Relaxed point defects in CuYP2S6 (P21)

Each is one defect in a periodic cell, named by the atoms that it adds and removes. Nearby atoms may have rearranged, and its site needn't be the most stable one. Unless it was free, the lattice is the bulk crystal's, which may come from another functional.

One Y vacancy (Cu6P12S36Y5, charge -3), loosely relaxed in r2SCAN:
59
Lattice="6.5124 7.3274 -0.09 6.3335 0 9.3706 6.6912 -7.3274 -9.5506" pbc="T T T"
Y 11.375 -2.011 -9.52
S 7.32 -5.226 -7.114
S 12.603 -1.63 -6.866
P 11.213 -0.221 -6.769
Cu 10.054 -4.568 -5.764
S 10.852 0.695 -4.958
S 9.096 -2.848 -4.76
Cu 9.784 -0.918 -3.905
S 7.366 -5.307 -3.271
P 8.623 -3.864 -2.995
P 8.619 3.461 -2.972
S 7.365 1.945 -2.915
S 12.512 -1.525 -2.658
S 5.889 -1.552 -2.607
S 10.213 -4.213 -1.802
P 7.578 -2.271 -1.809
P 14.217 -2.109 -1.845
S 9.127 -0.807 -1.76
S 15.715 -0.714 -1.783
S 10.23 3.015 -1.797
P 7.629 5.091 -1.819
S 2.622 -0.792 -1.678
S 12.239 -6.71 -0.313
S 12.04 0.651 -0.294
S 5.709 0.622 -0.228
Y 8.447 1.51 -0.197
Y 4.719 -2.079 -0.059
Y 11.144 -2.059 -0.139
Y 1.794 1.657 -0.054
S 7.245 -3.074 0.003
S 13.855 -2.995 -0.027
S 7.318 4.217 -0.001
P 11.891 -5.836 1.524
S 10.402 -4.463 1.478
S 9.215 -0.72 1.506
S 2.834 -0.608 1.513
P 11.831 1.479 1.538
S 10.253 2.901 1.474
S 15.93 -0.787 1.57
P 5.403 1.465 1.606
S 3.905 2.916 1.596
S 7.121 2.063 2.375
S 13.356 2.141 2.524
S 12.124 -1.645 2.631
P 10.832 -0.16 2.644
S 5.641 -1.694 2.721
P 4.404 -0.164 2.749
Cu 16.507 2.673 3.583
Cu 9.771 2.701 3.681
S 3.963 0.714 4.535
S 10.366 0.687 4.458
S 8.876 -3.019 4.682
S 8.866 4.398 4.756
Cu 9.458 -1.019 5.505
Cu 9.512 6.396 5.581
S 7.168 2.027 6.593
P 8.43 3.544 6.563
S 12.254 5.727 6.782
S 10.036 3.04 7.743

One Y vacancy (Cu6P12S36Y5, charge -2, atomic moments summing to 0.7 μB), loosely relaxed in r2SCAN:
59
Lattice="6.5124 7.3274 -0.09 6.3335 0 9.3706 6.6912 -7.3274 -9.5506" pbc="T T T"
Y 11.367 -2.019 -9.534
S 7.309 -5.234 -7.1
S 12.576 -1.632 -6.853
P 11.197 -0.217 -6.787
Cu 10.076 -4.591 -5.763
S 10.819 0.721 -4.984
S 9.138 -2.876 -4.738
Cu 9.73 -0.879 -3.92
S 7.414 -5.319 -3.23
P 8.631 -3.828 -2.969
P 8.614 3.463 -2.975
S 7.372 1.936 -2.924
S 5.917 -1.565 -2.619
S 12.469 -1.583 -2.636
S 10.273 -4.207 -1.857
P 7.588 -2.247 -1.782
P 14.205 -2.138 -1.842
S 15.684 -0.726 -1.796
S 10.23 3.02 -1.803
P 7.623 5.094 -1.823
S 2.627 -0.799 -1.682
S 9.145 -0.807 -1.744
S 12.247 -6.716 -0.317
S 12.066 0.65 -0.284
S 5.709 0.618 -0.232
Y 8.437 1.539 -0.188
Y 4.711 -2.086 -0.052
Y 11.184 -2.022 -0.067
Y 1.81 1.638 -0.063
S 7.268 -3.072 0.014
S 13.869 -3.012 -0.016
S 7.313 4.225 -0.002
S 10.391 -4.466 1.438
P 11.895 -5.843 1.51
S 9.228 -0.694 1.522
S 2.828 -0.617 1.515
P 11.847 1.489 1.545
S 10.263 2.903 1.476
S 15.913 -0.772 1.553
P 5.408 1.457 1.604
S 3.9 2.904 1.587
S 7.118 2.072 2.376
S 13.369 2.159 2.528
S 5.646 -1.705 2.712
S 12.128 -1.639 2.651
P 4.409 -0.178 2.738
P 10.843 -0.141 2.665
Cu 16.42 2.681 3.534
Cu 9.773 2.712 3.68
S 3.967 0.691 4.532
S 10.381 0.708 4.475
S 8.849 -2.999 4.679
S 8.846 4.394 4.754
Cu 9.441 -1.002 5.491
Cu 9.508 6.382 5.577
S 7.168 2.008 6.591
P 8.425 3.528 6.557
S 12.248 5.732 6.781
S 10.036 3.034 7.732

One Cu vacancy (Cu5P12S36Y6, charge -1), relaxed in r2SCAN:
59
Lattice="6.5124 7.3274 -0.09 6.3335 0 9.3706 6.6912 -7.3274 -9.5506" pbc="T T T"
Y 11.357 -2.09 -9.559
S 7.279 -5.218 -7.055
S 12.357 -1.675 -6.839
P 11.102 -0.164 -6.793
S 10.668 0.703 -4.992
S 9.084 -2.925 -4.747
Cu 9.608 -0.926 -3.936
P 8.647 -3.768 -3
S 13.904 2.027 -2.987
S 7.332 1.994 -2.887
P 8.607 3.494 -2.935
S 12.444 -1.554 -2.67
S 5.93 -1.558 -2.556
P 14.151 -2.197 -1.904
S 15.694 -0.792 -1.879
P 7.648 -2.187 -1.795
P 7.639 5.138 -1.793
S 10.213 -4.241 -1.727
S 2.655 -0.765 -1.676
S 9.156 -0.731 -1.729
S 10.201 3.036 -1.734
S 12.216 -6.711 -0.297
S 12.214 0.628 -0.318
Y 14.874 1.634 -0.295
S 5.687 0.624 -0.201
S 13.845 -3.037 -0.061
Y 11.193 -2.054 -0.12
Y 1.854 1.616 -0.053
Y 8.311 1.612 -0.142
S 7.333 -3.035 0.043
Y 4.694 -2.025 0.003
S 7.334 4.297 0.046
S 15.844 -0.608 1.361
P 11.92 -5.854 1.534
S 10.379 -4.432 1.483
S 2.815 -0.621 1.548
S 9.34 -0.635 1.49
P 11.91 1.467 1.521
S 3.854 2.911 1.549
S 10.376 2.882 1.493
P 5.335 1.504 1.631
S 13.617 2.099 2.29
S 7.075 2.121 2.376
S 12.214 -1.683 2.612
S 5.674 -1.652 2.663
P 10.947 -0.18 2.67
P 4.387 -0.145 2.803
Cu 16.385 2.704 3.591
Cu 9.856 2.668 3.683
S 10.532 0.687 4.475
S 3.941 0.667 4.563
S 8.849 -2.964 4.72
S 8.808 4.328 4.689
Cu 9.494 -0.969 5.502
Cu 9.552 6.275 5.484
P 8.404 3.469 6.499
S 7.135 1.969 6.59
S 12.263 5.757 6.8
S 10.014 3.018 7.678

One P vacancy (Cu6P11S36Y6, charge +1), loosely relaxed in r2SCAN:
59
Lattice="6.5124 7.3274 -0.09 6.3335 0 9.3706 6.6912 -7.3274 -9.5506" pbc="T T T"
Y 11.362 -2.051 -9.577
S 7.291 -5.227 -7.075
S 12.435 -1.69 -6.839
P 11.176 -0.188 -6.742
Cu 10.063 -4.616 -5.777
S 10.781 0.71 -4.945
S 9.125 -2.946 -4.701
Cu 9.73 -0.944 -3.95
S 8.474 -3.939 -3.038
P 8.568 3.471 -2.952
S 7.316 1.952 -2.891
S 12.352 -1.671 -2.65
S 5.887 -1.631 -2.626
P 14.102 -2.203 -1.887
S 15.549 -0.682 -1.868
S 9.992 -4.476 -1.753
P 7.56 -2.259 -1.822
S 9.119 -0.895 -1.792
P 7.601 5.122 -1.807
S 2.627 -0.789 -1.685
S 10.169 3.015 -1.746
S 12.164 -6.682 -0.311
S 12.253 0.631 -0.322
S 5.655 0.6 -0.236
Y 8.291 1.595 -0.176
Y 11.179 -2.102 -0.106
Y 1.829 1.604 -0.096
S 7.264 -3.177 -0.035
S 13.843 -3.034 -0.036
Y 4.615 -2.08 -0.012
Y 14.904 1.473 0.042
S 7.301 4.276 0.033
S 9.314 -0.657 1.422
P 11.917 -5.866 1.544
S 10.379 -4.446 1.536
S 15.863 -0.698 1.503
P 11.872 1.46 1.521
S 10.339 2.869 1.48
S 2.785 -0.635 1.56
P 5.372 1.447 1.604
S 3.853 2.888 1.574
S 7.085 2.068 2.368
S 13.544 2.105 2.379
S 12.171 -1.694 2.598
P 10.894 -0.196 2.649
S 5.652 -1.7 2.685
P 4.392 -0.188 2.749
Cu 16.392 2.677 3.648
Cu 9.855 2.689 3.69
S 10.47 0.668 4.447
S 3.991 0.692 4.554
S 8.805 -2.986 4.706
S 8.85 4.374 4.719
Cu 9.445 -0.989 5.486
Cu 9.481 6.37 5.517
P 8.42 3.504 6.515
S 7.166 1.987 6.57
S 12.228 5.77 6.798
S 10.015 3.063 7.726

One P vacancy (Cu6P11S36Y6, charge +3), loosely relaxed in r2SCAN:
59
Lattice="6.5124 7.3274 -0.09 6.3335 0 9.3706 6.6912 -7.3274 -9.5506" pbc="T T T"
Y 11.368 -2.058 -9.515
S 10.488 -4.419 -7.785
S 7.294 -5.24 -7.081
S 12.363 -1.666 -6.806
P 11.122 -0.146 -6.787
Cu 9.965 -4.629 -5.467
S 10.722 0.784 -4.997
S 8.935 -2.746 -4.807
Cu 9.411 -0.685 -4.009
P 8.927 -4.172 -3.389
S 13.869 2.065 -3.098
P 8.638 3.443 -2.947
S 7.19 1.954 -2.842
S 12.483 -1.591 -2.644
S 6.675 -1.588 -2.239
S 8.142 -0.254 -2.245
P 14.204 -2.218 -1.883
S 15.736 -0.797 -1.876
S 10.212 -4.167 -1.836
S 10.2 2.852 -1.809
P 7.675 5.099 -1.771
S 2.758 -0.873 -1.669
S 12.244 0.628 -0.392
Y 14.999 1.549 -0.411
S 12.22 -6.721 -0.328
Y 11.443 -2.085 -0.077
S 5.606 0.701 -0.125
Y 1.871 1.564 -0.052
S 13.97 -3.043 -0.017
Y 8.209 1.682 0.002
S 7.362 4.321 0.092
Y 4.78 -2.013 0.154
S 7.144 -3.523 0.437
S 9.408 -0.651 1.282
S 10.412 -4.42 1.393
S 15.823 -0.574 1.417
P 11.795 1.512 1.384
P 11.934 -5.868 1.504
S 10.301 2.926 1.495
S 2.821 -0.656 1.648
P 5.338 1.519 1.735
S 13.56 2.52 1.992
S 7.057 2.132 2.5
S 12.267 -1.639 2.604
P 10.942 -0.195 2.607
S 5.727 -1.628 2.789
P 4.416 -0.16 2.82
Cu 16.383 2.733 3.493
Cu 9.837 2.646 3.69
S 10.423 0.612 4.399
S 8.762 -3.046 4.684
S 4.051 0.681 4.66
S 8.872 4.323 4.738
Cu 9.427 -1.057 5.47
Cu 9.515 6.313 5.492
P 8.48 3.45 6.547
S 7.222 1.939 6.616
S 12.318 5.709 6.802
S 10.078 3.023 7.771

One P vacancy (Cu6P11S36Y6, charge -1), loosely relaxed in r2SCAN:
59
Lattice="6.5124 7.3274 -0.09 6.3335 0 9.3706 6.6912 -7.3274 -9.5506" pbc="T T T"
Y 11.373 -2.041 -9.513
P 5.645 -5.89 -7.738
S 7.355 -5.207 -7.011
S 12.463 -1.744 -6.787
P 11.222 -0.222 -6.686
Cu 10.022 -4.579 -5.698
Cu 10.175 2.61 -5.559
S 8.874 -2.854 -4.961
S 10.843 0.605 -4.85
Cu 9.688 -1.052 -3.993
S 7.672 -3.792 -3.541
S 7.302 1.964 -2.896
P 8.571 3.472 -2.946
S 12.449 -1.68 -2.69
S 5.683 -1.308 -2.519
P 7.361 -2.323 -2.085
P 14.165 -2.184 -1.862
S 8.99 -1.015 -1.891
S 15.627 -0.679 -1.83
S 10.167 3.013 -1.755
P 7.598 5.115 -1.789
S 2.588 -0.77 -1.66
S 10.207 -4.401 -1.425
S 12.32 0.611 -0.36
S 7.053 -3.264 -0.288
S 12.293 -6.757 -0.193
Y 11.106 -2.327 -0.232
S 5.645 0.625 -0.183
Y 8.312 1.517 -0.217
Y 15.048 1.677 -0.062
S 13.897 -3.012 -0.012
Y 4.578 -2.045 -0.014
Y 1.854 1.646 -0.031
S 7.324 4.248 0.044
S 9.329 -0.698 1.319
P 11.913 1.442 1.446
S 10.333 2.838 1.423
S 15.92 -0.629 1.511
S 2.784 -0.59 1.611
S 3.888 2.918 1.642
S 10.456 -4.48 1.733
P 5.39 1.477 1.651
S 13.533 2.152 2.34
S 7.138 2.048 2.382
S 12.166 -1.709 2.593
P 10.904 -0.217 2.565
S 5.639 -1.69 2.701
P 4.401 -0.156 2.794
Cu 9.84 2.69 3.63
S 10.407 0.648 4.351
S 3.999 0.732 4.594
S 8.862 -3.007 4.725
S 8.933 4.368 4.757
Cu 9.642 -1.06 5.561
Cu 9.54 6.375 5.556
S 7.21 2.01 6.612
P 8.479 3.513 6.56
S 12.216 5.759 6.832
S 10.068 3.053 7.771

One P vacancy (Cu6P11S36Y6, charge -3), loosely relaxed in r2SCAN:
59
Lattice="6.5124 7.3274 -0.09 6.3335 0 9.3706 6.6912 -7.3274 -9.5506" pbc="T T T"
S 7.244 -5.253 -7.15
S 12.436 -1.672 -6.976
P 11.09 -0.226 -6.894
Cu 9.737 -4.463 -5.767
S 10.632 0.571 -5.083
S 10.48 -6.49 -5.041
S 8.597 -2.797 -4.812
Cu 9.461 -0.926 -3.875
Cu 4.326 -1.572 -3.512
P 7.815 -3.437 -2.976
S 7.445 2.05 -2.96
S 13.485 2.089 -2.976
P 8.776 3.492 -2.938
S 12.455 -1.538 -2.724
S 6.407 -1.867 -2.548
P 14.146 -2.17 -1.93
S 15.669 -0.739 -1.913
P 7.809 5.173 -1.852
S 9.583 -3.829 -1.836
S 2.843 -0.784 -1.719
S 9.372 -0.458 -1.702
S 10.305 3.051 -1.658
S 12.208 -6.661 -0.429
Y 14.664 1.877 -0.251
Y 10.921 -1.946 -0.242
S 12.266 0.573 -0.161
S 5.706 0.689 -0.229
Y 8.48 1.501 -0.227
S 13.773 -3.05 -0.129
Y 1.86 1.627 -0.115
Y 4.999 -2.14 0.033
S 7.398 4.301 -0.04
S 7.222 -3.208 0.51
S 15.872 -0.694 1.256
P 11.861 -5.876 1.435
S 10.346 -4.47 1.39
S 2.842 -0.592 1.488
S 9.221 -0.63 1.556
P 5.365 1.545 1.605
S 10.461 2.822 1.605
S 3.815 2.968 1.573
P 11.953 1.344 1.701
S 7.051 2.19 2.387
S 12.05 -1.825 2.591
S 13.628 1.708 2.649
P 10.857 -0.268 2.731
S 5.65 -1.542 2.821
P 4.351 -0.072 2.755
Cu 16.419 2.596 3.519
Cu 9.976 2.573 3.795
S 10.489 0.517 4.567
S 8.951 4.34 4.686
S 9.201 -2.994 4.763
Cu 9.464 6.397 5.451
S 7.234 1.981 6.524
P 8.46 3.524 6.489
S 12.42 5.793 6.719
S 10.065 3.072 7.691
Y 11.097 5.304 9.239

One P vacancy (Cu6P11S36Y6, charge -5), loosely relaxed in r2SCAN:
59
Lattice="6.5124 7.3274 -0.09 6.3335 0 9.3706 6.6912 -7.3274 -9.5506" pbc="T T T"
Y 11.347 -2.056 -9.56
S 7.251 -5.202 -7.069
S 12.386 -1.637 -6.866
P 11.084 -0.15 -6.784
Cu 9.971 -4.52 -5.746
S 10.677 0.7 -4.986
S 8.981 -2.881 -4.734
Cu 9.655 -0.937 -3.881
Cu 3.83 -1.234 -3.501
S 7.35 2.033 -2.962
S 13.919 2.044 -2.927
P 8.608 3.549 -2.947
P 8.322 -3.427 -2.722
S 12.489 -1.492 -2.707
S 5.803 -1.385 -2.558
P 14.15 -2.144 -1.884
S 15.701 -0.763 -1.83
P 7.571 5.167 -1.785
S 10.187 -4.155 -1.741
S 9.352 -0.55 -1.71
S 10.17 3.075 -1.737
S 2.474 -0.704 -1.647
S 12.195 -6.688 -0.3
Y 4.976 -2.05 -0.25
S 5.671 0.686 -0.264
Y 8.427 1.433 -0.294
Y 14.756 1.926 -0.274
Y 10.961 -2 -0.218
S 12.307 0.585 -0.165
S 13.804 -3.015 -0.07
Y 1.803 1.613 -0.041
S 7.249 4.231 0.006
S 7.282 -3.114 0.219
S 15.847 -0.616 1.385
P 11.861 -5.825 1.529
S 10.357 -4.412 1.534
S 9.22 -0.669 1.529
S 2.839 -0.593 1.514
S 10.401 2.846 1.461
P 5.386 1.519 1.594
S 3.828 2.938 1.593
P 11.915 1.406 1.653
S 7.08 2.125 2.407
S 13.531 1.903 2.639
S 12.054 -1.711 2.704
P 10.81 -0.186 2.722
P 4.397 -0.12 2.741
S 5.688 -1.588 2.758
Cu 9.792 2.698 3.623
Cu 16.398 2.728 3.646
S 10.299 0.69 4.477
S 3.902 0.772 4.526
S 8.88 4.388 4.726
S 8.939 -2.876 4.757
Cu 9.498 6.405 5.519
P 8.409 3.535 6.528
S 7.123 2.05 6.562
S 12.147 5.71 6.796
S 9.994 3.015 7.723

One P vacancy (Cu6P11S36Y6, charge -2, atomic moments summing to 0.7 μB), loosely relaxed in r2SCAN:
59
Lattice="6.5124 7.3274 -0.09 6.3335 0 9.3706 6.6912 -7.3274 -9.5506" pbc="T T T"
S 7.236 -5.249 -7.145
S 12.401 -1.675 -6.976
P 11.075 -0.212 -6.886
Cu 9.74 -4.479 -5.756
S 10.611 0.57 -5.074
S 8.611 -2.81 -4.774
Cu 9.471 -0.937 -3.838
Cu 4.392 -1.556 -3.459
P 7.849 -3.496 -2.957
S 13.542 2.022 -2.997
S 7.449 2.061 -3.002
P 8.784 3.499 -2.946
S 12.444 -1.543 -2.725
S 6.435 -1.953 -2.427
P 14.132 -2.188 -1.938
S 15.667 -0.756 -1.918
P 7.802 5.169 -1.857
S 9.583 -3.838 -1.776
S 2.853 -0.788 -1.707
S 9.361 -0.475 -1.668
S 10.292 3.041 -1.647
S 12.188 -6.65 -0.423
Y 14.755 1.712 -0.31
Y 10.969 -1.932 -0.227
S 12.26 0.592 -0.2
S 5.665 0.653 -0.23
Y 8.428 1.497 -0.238
S 13.768 -3.054 -0.131
Y 1.849 1.628 -0.117
S 7.395 4.301 -0.043
Y 4.804 -2.12 0.062
S 7.136 -3.295 0.411
S 15.846 -0.669 1.256
P 11.853 -5.865 1.444
S 10.339 -4.452 1.402
S 2.799 -0.606 1.533
S 9.277 -0.62 1.589
P 11.914 1.417 1.622
P 5.341 1.53 1.599
S 10.379 2.827 1.584
S 3.797 2.954 1.581
S 7.034 2.169 2.368
S 13.607 2.051 2.457
S 12.155 -1.765 2.569
P 10.934 -0.236 2.735
S 5.63 -1.57 2.808
P 4.34 -0.083 2.763
Cu 16.454 2.614 3.543
Cu 10.002 2.578 3.803
S 3.812 0.821 4.523
S 10.622 0.549 4.579
S 8.941 4.332 4.683
S 9.256 -2.965 4.78
Cu 9.458 6.384 5.443
S 7.24 1.964 6.523
P 8.461 3.51 6.486
S 12.425 5.809 6.719
S 10.062 3.077 7.698
Y 11.091 5.308 9.243

One P vacancy (Cu6P11S36Y6, charge -4, atomic moments summing to 0.7 μB), relaxed in r2SCAN:
59
Lattice="6.5124 7.3274 -0.09 6.3335 0 9.3706 6.6912 -7.3274 -9.5506" pbc="T T T"
Y 11.379 -2.029 -9.596
S 7.243 -5.218 -7.093
S 12.404 -1.637 -6.902
P 11.085 -0.167 -6.814
Cu 9.885 -4.486 -5.714
S 10.672 0.666 -5.006
S 8.82 -2.837 -4.733
Cu 9.597 -0.918 -3.88
Cu 4.038 -1.381 -3.508
S 7.379 2.038 -2.954
S 13.728 2.09 -2.914
P 8.653 3.535 -2.94
P 8.181 -3.459 -2.793
S 12.464 -1.494 -2.708
S 5.999 -1.528 -2.54
P 14.134 -2.139 -1.892
S 10.006 -4.092 -1.791
S 15.675 -0.737 -1.848
P 7.644 5.177 -1.804
S 2.6 -0.725 -1.678
S 9.32 -0.556 -1.702
S 10.211 3.063 -1.715
S 12.18 -6.657 -0.341
Y 8.443 1.458 -0.27
Y 4.986 -2.063 -0.167
Y 10.935 -1.984 -0.213
S 12.264 0.593 -0.163
S 5.675 0.712 -0.24
Y 14.701 1.913 -0.233
S 13.783 -3.02 -0.085
Y 1.814 1.624 -0.059
S 7.295 4.267 -0.004
S 7.284 -3.103 0.275
S 15.847 -0.64 1.363
P 11.85 -5.829 1.505
S 10.341 -4.422 1.506
S 2.843 -0.592 1.503
S 10.406 2.855 1.511
S 9.217 -0.646 1.551
P 5.365 1.544 1.607
S 3.809 2.963 1.612
P 11.909 1.404 1.671
S 7.06 2.161 2.399
S 13.551 1.875 2.627
S 12.055 -1.729 2.674
P 10.823 -0.198 2.736
P 4.379 -0.098 2.747
S 5.677 -1.563 2.768
Cu 16.408 2.694 3.628
Cu 9.854 2.667 3.691
S 10.356 0.642 4.522
S 3.87 0.795 4.53
S 8.898 4.383 4.721
S 9.002 -2.906 4.76
Cu 9.493 6.407 5.512
P 8.418 3.547 6.525
S 7.157 2.039 6.563
S 12.236 5.759 6.776
S 10.007 3.05 7.728

One S vacancy (Cu6P12S35Y6, charge +2, atomic moments summing to 1.5 μB), loosely relaxed in r2SCAN:
59
Lattice="6.5124 7.3274 -0.09 6.3335 0 9.3706 6.6912 -7.3274 -9.5506" pbc="T T T"
Y 11.35 -2.101 -9.505
P 5.586 -5.864 -7.766
S 7.169 -4.936 -6.921
S 12.348 -1.724 -6.746
P 11.121 -0.197 -6.727
Cu 9.017 -6.001 -6.507
S 10.859 0.797 -4.923
Cu 9.067 0.624 -3.642
S 7.366 1.961 -3.009
S 13.888 1.951 -2.972
P 8.624 3.547 -2.987
P 8.706 -3.906 -2.917
S 5.963 -1.604 -2.641
S 12.483 -1.566 -2.646
P 7.677 -2.194 -1.863
P 14.187 -2.203 -1.885
S 9.192 -0.752 -1.787
S 15.735 -0.793 -1.835
S 10.203 2.997 -1.804
P 7.621 5.129 -1.78
S 10.29 -4.3 -1.665
S 2.68 -0.808 -1.668
S 12.22 0.675 -0.323
S 12.322 -6.743 -0.182
S 5.707 0.599 -0.226
Y 14.881 1.619 -0.24
Y 4.735 -2.084 -0.064
Y 11.287 -2.02 -0.093
Y 1.912 1.631 -0.149
Y 8.36 1.561 -0.105
S 7.389 -3.007 -0.001
S 13.915 -3.035 -0.035
S 7.33 4.238 0.033
S 10.408 -4.432 1.523
S 9.385 -0.643 1.487
S 15.843 -0.591 1.456
P 11.92 1.507 1.524
S 10.371 2.911 1.474
S 2.83 -0.671 1.619
P 5.397 1.432 1.623
S 3.832 2.791 1.627
S 13.627 2.165 2.28
S 7.1 2.083 2.385
S 12.262 -1.635 2.628
S 5.77 -1.755 2.694
P 10.976 -0.147 2.679
P 4.509 -0.262 2.762
Cu 9.871 2.697 3.675
Cu 16.474 2.747 3.661
S 3.91 0.638 4.518
S 10.555 0.73 4.484
S 8.847 -2.896 4.678
S 8.804 4.339 4.697
Cu 9.503 -0.92 5.504
Cu 9.539 6.281 5.51
P 8.439 3.475 6.512
S 7.177 1.963 6.595
S 12.255 5.79 6.843
S 10.077 3.033 7.669

One S vacancy (Cu6P12S35Y6, charge +4), loosely relaxed in r2SCAN:
59
Lattice="6.5124 7.3274 -0.09 6.3335 0 9.3706 6.6912 -7.3274 -9.5506" pbc="T T T"
S 7.343 -5.22 -6.966
S 12.704 -1.474 -6.664
P 11.24 -0.096 -6.681
Cu 14.521 -0.064 -6.395
Cu 10.18 2.773 -5.655
S 9.974 -6.638 -5.269
S 10.947 0.845 -4.876
Cu 9.081 0.689 -3.707
S 13.865 1.939 -3.09
S 7.373 1.99 -3.016
P 8.645 3.557 -2.991
S 6.017 -1.597 -2.663
P 8.599 -4.003 -2.563
S 12.473 -1.566 -2.623
P 14.179 -2.206 -1.867
S 15.742 -0.804 -1.863
S 10.355 -4.389 -1.766
P 7.697 -2.09 -1.798
S 9.247 -0.746 -1.847
S 10.213 3.008 -1.794
P 7.643 5.148 -1.82
S 2.712 -0.796 -1.712
S 12.262 -6.69 -0.25
S 12.32 0.721 -0.314
S 5.695 0.622 -0.227
Y 4.765 -2.09 -0.092
Y 11.346 -1.961 -0.051
Y 14.968 1.513 -0.077
Y 8.35 1.583 -0.089
Y 1.935 1.652 -0.105
Y 4.729 5.203 -0.078
S 13.964 -2.995 0.006
S 7.363 4.269 0.004
S 7.463 -2.958 0.051
S 2.794 -0.668 1.423
S 10.453 -4.379 1.548
S 9.45 -0.596 1.501
P 11.981 1.558 1.531
S 10.428 2.951 1.472
P 11.951 -5.817 1.551
S 15.999 -0.725 1.578
P 5.371 1.544 1.592
S 3.924 2.981 1.562
S 13.693 2.207 2.307
S 7.102 2.064 2.396
S 12.332 -1.579 2.645
P 4.372 -0.137 2.679
P 11.039 -0.095 2.692
S 5.623 -1.619 2.823
Cu 9.942 2.753 3.683
S 10.63 0.792 4.502
S 8.882 -2.86 4.678
S 8.726 4.291 4.687
Cu 9.377 6.286 5.414
Cu 9.509 -0.855 5.452
P 8.403 3.455 6.53
S 7.137 1.956 6.649
S 12.287 5.807 6.778
S 10.066 3.009 7.619

One S vacancy (Cu6P12S35Y6, charge -2), loosely relaxed in r2SCAN:
59
Lattice="6.5124 7.3274 -0.09 6.3335 0 9.3706 6.6912 -7.3274 -9.5506" pbc="T T T"
Y 11.38 -2.017 -9.583
S 7.303 -5.183 -7.064
S 12.441 -1.661 -6.859
P 11.158 -0.17 -6.744
Cu 10.072 -4.535 -5.782
S 10.706 0.646 -4.944
S 9.031 -2.923 -4.698
Cu 9.672 -0.996 -3.771
P 8.31 -4.213 -3.176
S 7.329 2.025 -2.964
P 8.592 3.53 -2.973
S 12.456 -1.575 -2.718
S 5.75 -1.538 -2.59
P 7.498 -2.515 -1.986
P 14.158 -2.151 -1.91
S 15.626 -0.657 -1.868
S 10.177 3.126 -1.759
P 7.597 5.168 -1.824
S 9.888 -4.369 -1.704
S 2.571 -0.714 -1.677
S 9.564 -0.357 -1.65
S 12.208 -6.659 -0.294
S 5.677 0.649 -0.258
Y 8.414 1.502 -0.276
Y 11.055 -1.987 -0.235
S 12.418 0.574 -0.217
S 6.989 -3.388 -0.121
S 13.832 -3 -0.081
Y 4.66 -2.025 -0.103
Y 1.837 1.662 -0.079
S 7.291 4.287 -0.007
Y 14.913 1.641 0.051
S 15.884 -0.656 1.448
S 9.299 -0.687 1.528
S 2.8 -0.579 1.545
S 10.388 2.832 1.453
P 11.924 -5.835 1.557
S 10.417 -4.4 1.57
P 11.937 1.431 1.575
P 5.4 1.504 1.574
S 3.872 2.941 1.565
S 7.1 2.11 2.365
S 13.56 2.092 2.509
S 12.193 -1.715 2.615
S 5.664 -1.649 2.659
P 10.92 -0.221 2.681
P 4.415 -0.13 2.721
Cu 9.894 2.674 3.659
Cu 16.42 2.66 3.675
S 10.51 0.669 4.468
S 3.997 0.753 4.517
S 8.904 -2.933 4.701
S 8.945 4.391 4.71
Cu 9.549 6.407 5.511
Cu 9.942 -1.168 5.679
P 8.465 3.547 6.508
S 7.189 2.049 6.553
S 12.203 5.797 6.784
S 10.046 3.072 7.723

One S vacancy (Cu6P12S35Y6, charge -4), loosely relaxed in r2SCAN:
59
Lattice="6.5124 7.3274 -0.09 6.3335 0 9.3706 6.6912 -7.3274 -9.5506" pbc="T T T"
P 5.64 -5.797 -7.802
S 7.281 -5.016 -7.017
S 12.603 -1.605 -6.838
P 11.289 -0.156 -6.69
Cu 10.045 -4.476 -5.709
Cu 10.16 2.638 -5.694
S 10.883 0.672 -4.889
S 8.942 -2.877 -4.65
Cu 10.205 -1.186 -3.621
P 8.158 -4.188 -3.183
S 11.89 -2.684 -3.089
S 7.338 2.111 -2.969
P 8.642 3.58 -2.973
S 5.825 -1.47 -2.495
P 13.627 -1.999 -2.209
P 7.514 -2.538 -1.84
S 10.219 3.148 -1.761
P 7.685 5.232 -1.833
S 9.704 -4.451 -1.722
S 2.672 -0.679 -1.658
S 16.009 -0.507 -1.665
S 9.537 -0.233 -1.715
Y 10.858 -2.136 -0.429
S 12.366 -6.6 -0.254
S 13.567 -2.974 -0.287
Y 17.723 -1.888 -0.252
S 12.379 0.431 -0.274
Y 8.401 1.547 -0.286
S 5.667 0.718 -0.227
S 6.868 -3.55 -0.104
Y 4.656 -2 -0.062
Y 1.833 1.872 -0.066
Y 14.93 1.353 -0.013
S 7.351 4.33 -0.032
S 10.399 2.782 1.445
S 10.342 -4.49 1.522
S 9.207 -0.736 1.476
S 2.797 -0.483 1.549
P 11.9 1.312 1.511
S 15.966 -0.722 1.615
P 5.396 1.581 1.607
S 3.901 3.038 1.636
S 7.117 2.151 2.381
S 13.522 1.903 2.481
S 12.073 -1.806 2.627
P 10.832 -0.296 2.627
S 5.63 -1.593 2.661
P 4.391 -0.053 2.743
Cu 9.901 2.721 3.665
S 10.424 0.642 4.399
S 3.99 0.8 4.548
S 8.99 -2.933 4.691
S 9.04 4.483 4.731
Cu 10.047 -1.175 5.709
Cu 9.678 6.462 5.707
S 7.393 1.997 6.518
P 8.372 3.728 6.53
S 12.328 5.897 6.751
S 9.973 3.299 7.794
